Relaxed structures from a DFT study of O on N's site next to O on N's site in AlN (P63mc)

They can include metastable forms and reference structures, such as a clean host or a free molecule. Learned potentials proposed many of the starting structures, and made any amorphous part.

A periodic cell (Al80N78O2, charge +2), relaxed in r2SCAN:
160
Lattice="-12.4284 0 0 6.2142 -5.3816 9.9578 -1.5535 13.4541 0" pbc="T T T"
Al -6.215 1.794 0.008
Al -3.109 1.794 0.009
Al -4.662 4.482 -0.001
Al -4.665 9.869 0.007
Al -6.215 12.56 0.016
Al -3.111 12.562 0.008
N -10.876 -0.895 1.897
N -7.766 -0.897 1.899
N -4.661 -0.897 1.907
N -1.555 -0.897 1.904
N -9.321 1.794 1.899
N -6.213 1.792 1.903
N -3.109 1.792 1.903
N -0.002 1.794 1.899
N -10.875 4.487 1.914
N -7.765 4.482 1.898
N -4.661 4.483 1.899
N -1.556 4.484 1.899
N -9.321 7.174 1.913
N -6.214 7.177 1.899
N -3.108 7.177 1.899
N 0.004 7.179 1.935
N -10.877 9.868 1.913
N -7.768 9.868 1.901
N -4.661 9.868 1.904
N -1.553 9.866 1.915
Al -10.865 6.272 2.386
Al -0.001 8.982 2.387
Al -10.875 0.902 2.484
Al -7.765 0.899 2.489
Al -4.662 0.897 2.498
Al -1.557 0.899 2.491
Al -9.31 3.581 2.478
Al -6.211 3.584 2.49
Al -3.113 3.584 2.489
Al -0.01 3.581 2.478
Al -7.755 6.27 2.477
Al -4.664 6.274 2.483
Al -1.572 6.268 2.471
Al -9.313 8.975 2.47
Al -6.214 8.969 2.486
Al -3.118 8.966 2.481
Al -10.875 11.677 2.477
Al -7.767 11.664 2.491
Al -4.663 11.663 2.495
Al -1.555 11.674 2.481
N -9.334 -1.8 4.382
N -6.222 -1.798 4.392
N -3.105 -1.797 4.393
N 0.012 -1.802 4.383
N -7.771 0.9 4.391
N -4.662 0.896 4.397
N -1.552 0.9 4.391
N 1.553 0.905 4.387
N -9.324 3.606 4.384
N -6.215 3.586 4.393
N -3.106 3.59 4.391
N 0.001 3.608 4.383
N -7.782 6.273 4.383
N -4.66 6.275 4.387
N -1.536 6.29 4.378
O 1.542 6.304 4.371
O 0.013 8.949 4.37
N -9.352 8.953 4.379
N -6.22 8.963 4.387
N -3.093 8.962 4.384
Al -7.766 -0.889 4.981
Al -4.662 -0.897 4.985
Al -1.559 -0.891 4.981
Al 1.552 -0.882 4.982
Al -9.319 1.792 4.98
Al -6.213 1.792 4.987
Al -3.11 1.792 4.985
Al -0.004 1.792 4.979
Al 1.554 4.414 4.994
Al -7.757 4.478 4.987
Al -4.663 4.479 4.984
Al -1.564 4.477 4.983
Al -9.26 7.2 4.996
Al -6.209 7.172 4.979
Al -3.12 7.17 4.981
Al -0.04 7.154 4.99
Al -7.761 9.871 4.978
Al -4.669 9.866 4.979
Al -1.618 9.905 4.994
Al 1.604 9.91 4.995
N 0.017 7.186 6.836
N -6.223 -3.594 6.872
N -3.104 -3.592 6.874
N 0.016 -3.599 6.856
N 3.094 -3.594 6.858
N -7.773 -0.899 6.879
N -4.662 -0.9 6.885
N -1.549 -0.901 6.877
N 1.553 -0.895 6.875
N -6.215 1.793 6.891
N -3.107 1.793 6.888
N 0.001 1.802 6.876
N 3.105 1.801 6.878
N -7.767 4.485 6.884
N -4.661 4.484 6.886
N -1.552 4.491 6.876
N 1.552 4.506 6.859
N -9.334 7.169 6.859
N -6.218 7.173 6.876
N -3.102 7.174 6.873
Al -6.217 -1.795 7.469
Al -3.106 -1.795 7.468
Al 0.004 -1.789 7.471
Al 3.102 -1.786 7.472
Al -7.771 0.898 7.47
Al -4.66 0.894 7.473
Al -1.551 0.896 7.468
Al 1.552 0.901 7.469
Al -6.213 3.586 7.475
Al -3.108 3.587 7.471
Al -0.006 3.589 7.471
Al 3.111 3.589 7.473
Al -7.763 6.275 7.473
Al -4.662 6.278 7.47
Al -1.558 6.278 7.47
Al 1.558 6.281 7.49
Al -6.215 8.969 7.467
Al -3.11 8.966 7.471
Al 0.002 8.975 7.489
Al 3.106 8.971 7.473
N -4.662 -4.483 9.365
N -1.549 -4.483 9.363
N 1.554 -4.488 9.367
N 4.655 -4.486 9.362
N -6.217 -1.796 9.371
N -3.106 -1.795 9.37
N 0.002 -1.8 9.363
N 3.104 -1.8 9.365
N -4.661 0.897 9.39
N -1.551 0.896 9.37
N 1.553 0.895 9.367
N 4.658 0.897 9.377
N -6.217 3.59 9.39
N -3.104 3.591 9.377
N 0.003 3.592 9.366
N 3.102 3.593 9.37
N -7.774 6.283 9.37
N -4.659 6.283 9.37
N -1.546 6.285 9.361
N 1.549 6.283 9.369
Al -4.66 -0.908 9.947
Al -6.221 1.79 9.943
Al -3.097 1.795 9.946
Al -4.654 4.493 9.947
Al -6.216 -3.59 9.955
Al -3.106 -3.59 9.954
Al -1.55 -0.901 9.953
Al 4.656 -0.903 9.953
Al 0.003 1.794 9.954
Al 3.1 1.794 9.953
Al -1.548 4.49 9.955
Al 4.651 4.492 9.95
Al -6.215 7.182 9.954
Al -3.103 7.181 9.956

A periodic cell (Al80N78O2), relaxed in r2SCAN:
160
Lattice="-12.4284 0 0 6.2142 -5.3816 9.9578 -1.5535 13.4541 0" pbc="T T T"
Al -12.431 1.798 0.003
Al -9.322 1.804 0.005
Al -6.208 1.801 0.002
Al -3.108 1.793 0
Al -4.652 4.484 0.005
Al -1.553 4.481 0.018
Al -6.182 7.175 0.005
Al -3.058 7.169 0.037
Al -10.866 9.893 0.009
Al -4.639 9.864 0.005
Al -12.427 12.57 0.003
O -11.683 7.615 1.513
O -9.089 7.284 1.831
N -10.868 -0.878 1.903
N -7.743 -0.855 1.897
N -4.649 -0.907 1.897
N -1.539 -0.91 1.898
N -9.327 1.819 1.905
N -6.212 1.807 1.903
N -3.124 1.752 1.899
N -0.006 1.789 1.903
N -1.64 4.378 1.895
N -10.907 4.498 1.88
N -7.785 4.509 1.897
N -4.678 4.478 1.908
N -3.052 7.139 1.936
N -6.173 7.178 1.902
N -1.502 9.841 1.885
N -7.73 9.881 1.893
N -4.617 9.853 1.905
N -10.798 9.981 1.908
Al -10.879 0.914 2.494
Al -7.768 0.926 2.491
Al -4.672 0.88 2.491
Al -1.555 0.885 2.489
Al -3.157 3.531 2.501
Al -9.351 3.623 2.488
Al -6.23 3.596 2.493
Al -0.046 3.585 2.493
Al -7.712 6.285 2.486
Al -4.634 6.271 2.501
Al -3.06 8.939 2.501
Al -9.287 9.019 2.465
Al -6.181 8.975 2.486
Al 0.101 9.036 2.456
Al -10.846 11.73 2.501
Al -7.76 11.672 2.483
Al -4.645 11.651 2.485
Al -1.535 11.653 2.484
Al -11.432 6.18 2.579
Al -1.562 6.13 2.655
N -9.316 -1.784 4.4
N -6.22 -1.796 4.384
N -3.102 -1.798 4.385
N 0.008 -1.804 4.384
N -7.769 0.905 4.392
N -4.67 0.885 4.393
N -1.551 0.887 4.391
N 1.555 0.9 4.395
N -9.338 3.593 4.386
N -6.23 3.593 4.394
N -3.135 3.556 4.401
N -0.02 3.585 4.405
N -7.787 6.292 4.365
N -4.692 6.278 4.397
N 1.545 6.279 4.395
N 0.008 8.948 4.35
N -9.319 8.957 4.353
N -6.211 8.973 4.386
N -3.103 8.96 4.4
N -1.676 6.216 4.559
Al -0.062 7.138 4.949
Al -7.764 -0.888 4.985
Al -4.662 -0.911 4.969
Al -1.547 -0.906 4.977
Al 1.555 -0.895 4.982
Al -9.321 1.799 4.982
Al -6.217 1.796 4.979
Al -3.111 1.773 4.98
Al 0 1.788 4.987
Al -1.592 4.434 5.045
Al -7.788 4.495 4.966
Al -4.667 4.486 4.981
Al 1.542 4.482 4.99
Al -9.343 7.172 4.967
Al -6.232 7.181 4.978
Al -3.166 7.176 5.037
Al -7.768 9.863 4.968
Al -4.655 9.866 4.978
Al -1.545 9.854 4.971
Al 1.557 9.861 4.962
N -6.221 -3.59 6.868
N -3.109 -3.585 6.877
N 0.006 -3.589 6.872
N 3.108 -3.591 6.862
N -7.763 -0.889 6.886
N -4.66 -0.912 6.863
N -1.548 -0.9 6.879
N 1.557 -0.895 6.88
N -6.2 1.801 6.884
N -3.092 1.789 6.876
N 0.014 1.786 6.89
N 3.123 1.794 6.887
N -7.781 4.499 6.86
N -4.65 4.496 6.875
N -1.556 4.455 6.932
N 1.553 4.48 6.887
N -9.33 7.179 6.869
N -6.227 7.179 6.876
N -3.135 7.194 6.924
N -0.011 7.174 6.869
Al -4.638 0.88 7.433
Al -6.215 3.617 7.429
Al -6.215 -1.797 7.466
Al -3.105 -1.795 7.465
Al 0.007 -1.795 7.467
Al 3.109 -1.796 7.462
Al -7.751 0.902 7.482
Al -1.541 0.894 7.473
Al 1.572 0.895 7.479
Al -3.117 3.578 7.487
Al 0.008 3.578 7.488
Al 3.111 3.588 7.473
Al -7.779 6.288 7.466
Al -4.675 6.287 7.484
Al -1.567 6.277 7.454
Al 1.543 6.282 7.46
Al -6.217 8.974 7.466
Al -3.109 8.983 7.481
Al 0.001 8.962 7.462
Al 3.103 8.969 7.465
N -4.601 0.874 9.315
N -6.205 3.648 9.305
N -4.661 -4.474 9.367
N -1.551 -4.464 9.376
N 1.554 -4.484 9.363
N 4.66 -4.482 9.366
N -6.215 -1.793 9.363
N -3.103 -1.79 9.365
N 0.005 -1.787 9.368
N 3.108 -1.793 9.358
N -1.535 0.904 9.379
N 1.592 0.899 9.382
N 4.731 0.917 9.405
N -3.107 3.589 9.391
N 0.019 3.586 9.383
N 3.126 3.58 9.376
N -7.768 6.29 9.366
N -4.66 6.299 9.374
N -1.553 6.284 9.364
N 1.558 6.277 9.365
Al -6.106 1.857 9.831
Al -4.66 -0.897 9.945
Al -3.092 1.8 9.946
Al -1.536 4.493 9.949
Al 4.674 4.493 9.939
Al -1.551 -0.895 9.952
Al -3.1 7.192 9.952
Al 0.003 7.175 9.952
Al 3.107 7.178 9.956

A periodic cell (Al80N78O2, charge -2), relaxed in r2SCAN:
160
Lattice="-12.4284 0 0 6.2142 -5.3816 9.9578 -1.5535 13.4541 0" pbc="T T T"
Al -9.327 1.802 0.018
Al -6.22 1.8 0.018
Al -7.778 4.487 0.015
Al -4.657 4.478 0.005
Al -1.55 4.479 0.003
Al -12.403 7.166 0.048
Al -6.218 7.163 0.019
Al -3.093 7.161 0.014
Al -10.867 9.865 0.003
Al -7.768 9.855 0.006
Al -12.438 12.551 0.001
Al -9.342 12.56 0.028
N -9.268 7.226 1.83
N -10.874 -0.905 1.903
N -7.777 -0.888 1.92
N -4.657 -0.878 1.887
N -1.561 -0.889 1.884
N -9.326 1.804 1.915
N -6.223 1.804 1.914
N -3.103 1.809 1.897
N -0.003 1.771 1.874
N -10.886 4.459 1.86
N -7.779 4.489 1.912
N -4.66 4.485 1.908
N -1.547 4.491 1.9
N -6.208 7.169 1.914
N -3.093 7.171 1.908
N -10.857 9.869 1.893
N -7.731 9.892 1.881
N -4.656 9.867 1.891
N -1.575 9.881 1.859
N 0.051 7.181 1.961
Al -10.876 0.892 2.494
Al -7.778 0.905 2.51
Al -4.659 0.91 2.483
Al -1.557 0.9 2.484
Al -9.348 3.614 2.541
Al -6.225 3.601 2.506
Al -3.095 3.603 2.506
Al 0.007 3.569 2.478
Al -7.791 6.289 2.528
Al -4.654 6.283 2.505
Al -1.52 6.292 2.517
Al -9.275 8.991 2.476
Al -6.205 8.971 2.488
Al -3.103 8.973 2.472
Al -0.007 9.006 2.459
Al -10.876 11.648 2.527
Al -7.759 11.674 2.485
Al -4.665 11.665 2.47
Al -1.564 11.668 2.49
Al -10.745 6.246 2.599
O -0.17 9.538 4.155
N -0.017 3.488 4.346
N -9.165 9.056 4.323
N -9.308 -1.826 4.412
N -6.187 -1.757 4.386
N -3.118 -1.779 4.38
N -0.063 -1.696 4.389
N -7.769 0.893 4.403
N -4.659 0.923 4.387
N -1.581 0.912 4.383
N 1.562 0.873 4.392
N -9.348 3.575 4.435
N -6.222 3.599 4.401
N -3.096 3.615 4.404
N -7.739 6.292 4.416
N -4.655 6.295 4.401
N -1.595 6.307 4.392
N -6.172 8.983 4.387
N -3.107 8.994 4.382
O 1.259 7.853 4.792
Al -9.459 7.193 4.851
Al 1.537 9.673 4.921
Al -7.773 -0.919 4.976
Al -4.658 -0.869 4.975
Al -1.593 -0.853 4.982
Al 1.564 -0.923 4.973
Al -9.33 1.791 4.995
Al -6.224 1.804 4.98
Al -3.109 1.825 4.976
Al 0.003 1.759 4.974
Al -7.802 4.503 4.987
Al -4.661 4.502 4.981
Al -1.479 4.494 4.991
Al 1.451 4.575 5.01
Al -6.218 7.19 4.984
Al -3.105 7.197 4.989
Al -7.713 9.899 4.971
Al -4.656 9.884 4.975
Al -1.639 9.985 4.973
Al 0.071 6.682 5.226
N -9.348 7.134 6.839
N -6.208 -3.594 6.879
N -3.105 -3.585 6.879
N -0.008 -3.58 6.86
N 3.082 -3.611 6.856
N -7.763 -0.912 6.881
N -4.661 -0.897 6.877
N -1.567 -0.897 6.881
N 1.548 -0.91 6.882
N -6.212 1.788 6.88
N -3.111 1.791 6.878
N -0.003 1.766 6.878
N 3.121 1.751 6.897
N -7.762 4.466 6.895
N -4.668 4.486 6.883
N -1.557 4.47 6.905
N -6.221 7.18 6.886
N -3.13 7.177 6.895
N 1.583 4.387 6.979
N -0.083 7.16 7.064
Al 3.106 -1.823 7.439
Al -7.794 6.276 7.434
Al 3.088 8.934 7.416
Al -6.216 -1.806 7.463
Al -3.111 -1.795 7.472
Al -0.006 -1.788 7.472
Al -7.755 0.876 7.479
Al -4.663 0.896 7.469
Al -1.556 0.892 7.468
Al 1.556 0.883 7.475
Al 3.127 3.543 7.488
Al -6.213 3.58 7.476
Al -3.113 3.587 7.46
Al 0.005 3.561 7.486
Al 1.529 6.22 7.45
Al -4.68 6.28 7.473
Al -1.608 6.256 7.538
Al -6.215 8.967 7.47
Al -3.109 8.967 7.476
Al -0.013 8.959 7.48
N 4.652 -4.492 9.338
N -3.11 3.595 9.349
N -7.772 6.28 9.348
N -4.655 -4.488 9.369
N -1.558 -4.481 9.378
N 1.544 -4.464 9.388
N -6.218 -1.803 9.356
N -3.107 -1.796 9.362
N -0.007 -1.792 9.374
N 3.109 -1.794 9.357
N -4.655 0.894 9.359
N -1.548 0.887 9.357
N 1.558 0.889 9.378
N 4.683 0.892 9.384
N -6.206 3.577 9.381
N -0.008 3.567 9.385
N 3.123 3.561 9.387
N -4.67 6.279 9.373
N -1.59 6.27 9.419
N 1.552 6.263 9.376
Al -6.222 -3.6 9.938
Al 3.109 -3.585 9.95
Al -3.098 1.801 9.935
Al 1.559 4.468 9.94
Al 4.658 4.486 9.939
Al -0.006 7.174 9.93
Al 3.098 7.169 9.939
Al -4.664 -0.901 9.953
